Relaxed structures: Im-3m Ta(100) on I-42m Zr3GeO8(001)

5 cells of Ta(100) on 2 of Zr3GeO8(001), with [012] along [110]; the film is strained by −3.8% and −3.8% in the plane and +5.1% along its normal. The learned potential PET-MAD placed the film on the substrate, for up to three pairs of terminations. DFT then relaxed up to 6 Å on each side of the interface, with the rest of the substrate held and the rest of the film rigid, and the same atoms of each slab alone.

The interface (Ge8O64Ta35Zr24), relaxed in r2SCAN+rVV10:
131
Lattice="5.0088 5.0088 0 -5.0088 5.0088 0 0 0 46.08" pbc="T T F"
O 1.163 1.177 6.923
O -1.17 3.853 6.924
O 3.839 3.853 6.924
O 1.163 6.186 6.923
Zr -0.005 2.514 7.881
Zr -2.511 5.018 7.88
Zr 2.498 5.018 7.88
Zr -0.005 7.523 7.881
O -1.504 1.508 8.773
O -3.507 3.511 8.771
O 1.502 3.511 8.771
O -1.504 6.517 8.773
O 1.074 1.077 9.599
O -1.073 3.934 9.598
O 1.074 6.085 9.599
O -1.073 8.943 9.598
Ge 0 0 10.509
Zr -2.505 2.506 10.485
Zr 2.503 2.506 10.485
Ge 0 5.009 10.509
O -1.078 1.078 11.421
O -3.929 3.932 11.422
O 1.079 3.932 11.422
O -1.078 6.087 11.421
O 1.519 1.519 12.165
O -1.519 3.49 12.165
O 3.49 3.49 12.165
O 1.519 6.528 12.165
Zr 0 2.504 13.116
Zr -2.504 5.009 13.116
Zr 2.504 5.009 13.116
Zr 0 7.513 13.116
O -0.985 0.985 14.068
O -4.023 4.023 14.068
O 0.985 4.023 14.068
O -0.985 5.994 14.068
O 1.435 1.435 14.793
O -1.435 3.573 14.793
O 3.573 3.573 14.793
O 1.435 6.444 14.793
Zr 0 0 15.73
Ge -2.504 2.504 15.73
Ge 2.504 2.504 15.73
Zr 0 5.009 15.73
O -1.435 1.435 16.667
O -3.573 3.573 16.667
O 1.435 3.573 16.667
O -1.435 6.444 16.667
O 0.986 0.986 17.392
O -0.986 4.023 17.392
O 4.023 4.023 17.392
O 0.986 5.994 17.392
Zr 0 2.504 18.343
Zr -2.504 5.009 18.343
Zr 2.504 5.009 18.343
Zr 0 7.513 18.343
O -1.519 1.519 19.295
O -3.49 3.49 19.295
O 1.519 3.49 19.295
O -1.519 6.528 19.295
O 1.069 1.069 20.02
O -1.069 3.94 20.02
O 3.94 3.94 20.02
O 1.069 6.078 20.02
Ge 0 0 20.957
Zr -2.504 2.504 20.957
Zr 2.504 2.504 20.957
Ge 0 5.009 20.957
O 1.092 3.95 21.866
O -3.939 3.956 21.9
O -1.062 6.07 21.907
O 3.938 6.076 21.882
O -1.511 3.511 22.569
O 1.511 6.555 22.643
O -1.512 8.497 22.632
O 1.52 1.539 22.65
Zr -2.507 4.988 23.534
Zr -0.014 2.506 23.579
Zr 2.488 4.974 23.564
Zr 0.013 7.535 23.587
O 0.868 4.134 24.44
O -4.086 4.116 24.535
O 3.901 6.081 24.485
O -1.174 6.174 24.567
O -1.527 3.64 25.128
O 1.304 6.599 25.303
O 1.184 1.638 25.414
O 3.36 3.76 25.377
Zr -0.075 5.102 26.047
Zr 4.831 5.118 26.143
Ge -2.601 2.695 26.166
Ge 2.389 2.546 26.458
O -1.516 1.578 27.04
O 1.207 3.913 27.238
O 1.199 8.57 27.223
O -1.495 4.613 27.468
Ta -3.011 5.07 28.779
Ta -0.032 4.466 28.93
Ta -1.186 1.196 29.038
Ta 2.736 3.334 28.998
Ta 0.697 7.301 28.957
Ta 0.856 2.229 30.641
Ta -2.141 3.269 30.697
Ta -1.216 6.299 30.739
Ta -0.152 9.277 30.693
Ta 1.844 5.333 30.775
Ta -1.133 1.281 32.422
Ta 2.823 3.284 32.439
Ta -0.16 4.285 32.438
Ta -3.152 5.264 32.445
Ta 0.828 7.301 32.447
Ta 0.845 2.274 34.2
Ta -2.16 3.276 34.2
Ta 1.847 5.28 34.2
Ta -1.158 6.282 34.2
Ta -0.157 9.287 34.2
Ta -1.161 1.272 35.947
Ta 2.846 3.275 35.947
Ta -0.16 4.277 35.947
Ta -3.165 5.279 35.947
Ta 0.842 7.282 35.947
Ta 0.841 2.273 37.68
Ta -2.165 3.275 37.68
Ta 1.842 5.279 37.68
Ta -1.163 6.281 37.68
Ta -0.161 9.286 37.68
Ta -1.164 1.274 39.252
Ta 2.843 3.277 39.252
Ta -0.163 4.279 39.252
Ta -3.168 5.281 39.252
Ta 0.839 7.284 39.252

The strained slab of Im-3m Ta(100) alone (Ta35), relaxed in r2SCAN+rVV10:
35
Lattice="5.0088 5.0088 0 -5.0088 5.0088 0 0 0 24" pbc="T T F"
Ta -1.214 1.294 6.874
Ta 2.793 3.298 6.874
Ta -0.212 4.3 6.874
Ta -3.218 5.301 6.874
Ta 0.789 7.305 6.874
Ta 0.79 2.296 8.485
Ta -2.215 3.298 8.485
Ta 1.792 5.301 8.485
Ta -1.213 6.303 8.485
Ta -0.211 9.309 8.485
Ta -1.213 1.294 10.207
Ta 2.794 3.298 10.207
Ta -0.211 4.3 10.207
Ta -3.216 5.301 10.207
Ta 0.791 7.305 10.207
Ta 0.791 2.296 11.997
Ta -2.214 3.297 11.997
Ta 1.793 5.301 11.997
Ta -1.212 6.303 11.997
Ta -0.211 9.308 11.997
Ta -1.216 1.293 13.745
Ta 2.791 3.296 13.745
Ta -0.214 4.298 13.745
Ta -3.219 5.3 13.745
Ta 0.788 7.303 13.745
Ta 0.787 2.295 15.477
Ta -2.219 3.296 15.477
Ta 1.788 5.3 15.477
Ta -1.217 6.302 15.477
Ta -0.215 9.307 15.477
Ta -1.218 1.295 17.049
Ta 2.789 3.298 17.049
Ta -0.217 4.3 17.049
Ta -3.222 5.302 17.049
Ta 0.785 7.305 17.049

The interface (Ge8O64Ta35Zr24), relaxed in r2SCAN+rVV10:
131
Lattice="5.0088 5.0088 0 -5.0088 5.0088 0 0 0 46.08" pbc="T T F"
O 1.334 1.342 6.936
O -1.346 3.671 6.935
O 3.663 3.671 6.935
O 1.334 6.351 6.936
Ge 2.499 2.505 7.641
Ge 2.499 7.514 7.641
Zr -0.006 5.011 7.872
Zr 5.003 5.011 7.872
O 1.418 3.585 8.604
O -1.429 6.434 8.603
O 3.58 6.434 8.603
O 1.418 8.594 8.604
O 0.961 0.966 9.538
O -0.971 4.044 9.537
O 4.038 4.044 9.537
O 0.961 5.975 9.538
Zr -0.002 2.507 10.427
Zr -2.508 5.012 10.428
Zr 2.501 5.012 10.428
Zr -0.002 7.516 10.427
O -1.531 1.532 11.358
O -3.479 3.48 11.357
O 1.53 3.48 11.357
O -1.531 6.541 11.358
O 1.069 1.069 12.12
O -1.069 3.94 12.12
O 3.94 3.94 12.12
O 1.069 6.078 12.12
Ge 0 0 13.057
Zr -2.504 2.504 13.057
Zr 2.504 2.504 13.057
Ge 0 5.009 13.057
O -1.069 1.069 13.994
O -3.94 3.94 13.994
O 1.069 3.94 13.994
O -1.069 6.078 13.994
O 1.519 1.519 14.719
O -1.519 3.49 14.719
O 3.49 3.49 14.719
O 1.519 6.528 14.719
Zr 0 2.504 15.671
Zr -2.504 5.009 15.671
Zr 2.504 5.009 15.671
Zr 0 7.513 15.671
O -0.985 0.985 16.622
O -4.023 4.023 16.622
O 0.985 4.023 16.622
O -0.985 5.994 16.622
O 1.435 1.435 17.347
O -1.435 3.573 17.347
O 3.573 3.573 17.347
O 1.435 6.444 17.347
Zr 0 0 18.284
Ge -2.504 2.504 18.284
Ge 2.504 2.504 18.284
Zr 0 5.009 18.284
O -1.435 1.435 19.221
O -3.573 3.573 19.221
O 1.435 3.573 19.221
O -1.435 6.444 19.221
O 0.986 0.986 19.946
O -0.986 4.023 19.946
O 4.023 4.023 19.946
O 0.986 5.994 19.946
Zr 0 2.504 20.898
Zr -2.504 5.009 20.898
Zr 2.504 5.009 20.898
Zr 0 7.513 20.898
O -1.53 1.54 21.81
O 1.528 8.477 21.81
O 1.495 3.496 21.895
O -1.485 6.515 21.899
O 3.899 3.965 22.536
O -3.895 6.054 22.53
O -1.094 3.963 22.601
O 1.104 6.047 22.609
Ge -5.002 5.007 23.418
Ge 0.001 5.006 23.514
Zr 2.491 7.51 23.509
Zr -2.491 7.512 23.57
O -0.977 1.16 24.3
O 0.968 8.84 24.297
O 0.957 3.889 24.537
O -0.935 6.135 24.534
O -1.586 3.527 25.179
O 3.424 3.589 25.226
O -3.387 6.449 25.165
O 1.592 6.532 25.259
Zr -0.151 2.284 25.916
Zr 0.195 7.798 26.023
Zr -2.047 5.197 26.241
Zr 2.117 4.804 26.274
O -3.789 4.376 26.909
O 3.751 5.914 26.992
O 1.212 3.038 27.297
O -1.218 6.87 27.284
Ta 2.575 2.693 28.794
Ta -0.236 3.612 28.785
Ta 0.226 6.377 28.824
Ta -3.636 4.199 28.916
Ta 3.586 5.428 28.926
Ta 0.56 1.457 30.565
Ta -1.593 5.404 30.604
Ta 2.545 7.424 30.623
Ta 1.506 4.506 30.669
Ta -0.503 8.407 30.712
Ta -0.487 3.442 32.362
Ta -3.482 4.412 32.354
Ta 3.524 5.467 32.369
Ta 0.493 6.427 32.391
Ta -2.507 7.457 32.36
Ta 0.513 1.428 34.126
Ta 1.515 4.434 34.126
Ta -1.491 5.435 34.126
Ta 2.516 7.439 34.126
Ta -0.489 8.441 34.126
Ta -0.492 3.431 35.873
Ta -3.497 4.433 35.873
Ta 3.515 5.434 35.873
Ta 0.51 6.436 35.873
Ta -2.495 7.438 35.873
Ta 0.508 1.427 37.605
Ta 1.51 4.433 37.605
Ta -1.495 5.434 37.605
Ta 2.512 7.438 37.605
Ta -0.493 8.44 37.605
Ta -0.495 3.433 39.177
Ta -3.5 4.434 39.177
Ta 3.512 5.436 39.177
Ta 0.507 6.438 39.177
Ta -2.498 7.44 39.177
